Relaxed surfaces of Te4SnAg2Hg (P3m1)

Miller indices refer to the conventional cell with roughly a = 4.4 Å, c = 14.4 Å. A slab's termination, or an adsorbate's site, needn't be the most stable one. Unless it was free, the lattice is the bulk crystal's, which may come from another functional.

A (13-42) slab (20 Ag, 10 Hg, 10 Sn and 40 Te atoms), relaxed in r2SCAN+rVV10 with the first 29 atoms held:
80
Lattice="15.635 0 0 7.2162 14.8257 0 0 0 24.6019" pbc="T T F"
Te 10.223 0.75 10.437
Ag 15.034 8.818 10.694
Ag 6.013 5.949 10.751
Hg 17.439 12.781 10.833
Sn 12.628 2.511 10.888
Te 8.419 7.624 11.214
Te 15.034 4.375 11.325
Te 10.824 11.659 11.343
Te 6.013 0.896 11.468
Ag 10.824 8.965 11.726
Ag 17.439 6.095 11.782
Sn 8.419 2.657 11.919
Hg 13.23 12.927 11.865
Te 4.209 7.771 12.246
Te 10.824 4.521 12.356
Te 6.615 11.806 12.374
Te 1.804 1.043 12.499
Ag 13.23 6.242 12.813
Ag 6.615 9.111 12.757
Hg 9.02 13.074 12.896
Sn 4.209 2.803 12.951
Te 15.635 7.917 13.277
Te 6.615 4.668 13.387
Te 18.04 11.952 13.406
Te 13.23 1.189 13.53
Ag 9.02 6.388 13.845
Ag 18.04 9.257 13.788
Hg 20.446 13.22 13.927
Sn 15.635 2.95 13.982
Te 11.994 11.13 6.947
Te 7.05 0.621 7.044
Te 16.343 4.329 7.579
Sn 9.466 2.064 7.923
Te 7.566 11.528 7.885
Hg 13.839 12.884 7.881
Te 2.842 0.514 8.228
Te 15.816 7.851 8.218
Te 11.94 4.176 8.404
Ag 14.243 5.696 8.639
Hg 10.091 12.341 8.636
Sn 5.233 2.003 8.843
Ag 17.883 6.203 8.82
Te 19.123 11.837 8.867
Te 14.336 0.902 9.145
Te 7.862 4.146 9.231
Ag 12.586 9.722 9.181
Te 4.459 7.796 9.354
Sn 1.163 2.324 9.739
Ag 10.081 5.789 9.699
Hg 21.603 12.977 9.659
Ag 7.676 9.868 9.96
Te 12.5 7.206 10.121
Te 14.961 11.586 10.133
Te 3.5 4.321 10.401
Ag 20.256 10.238 10.78
Te 11.834 8.442 14.237
Ag 9.188 9.303 14.29
Hg 16.135 13.637 14.483
Te 13.808 12.203 14.619
Te 2.526 4.825 14.673
Te 9.109 1.563 14.8
Ag 4.954 6.361 14.904
Sn 11.489 3.321 14.979
Ag 14.221 9.53 15.204
Hg 11.467 13.604 15.331
Te 4.836 1.454 15.52
Ag 12.286 6.093 15.545
Te 6.903 8.279 15.525
Te 9.347 11.95 15.64
Ag 16.728 6.793 15.912
Ag 5.353 10.439 16.006
Sn 7.368 3.614 16.058
Te 19.071 8.293 16.15
Hg 7.408 13.811 16.348
Te 9.598 5.474 16.372
Te 15.998 1.767 16.699
Te 20.469 12.954 16.755
Sn 2.916 3.096 17.048
Te 14.467 5.574 17.047
Te 15.107 8.241 17.492
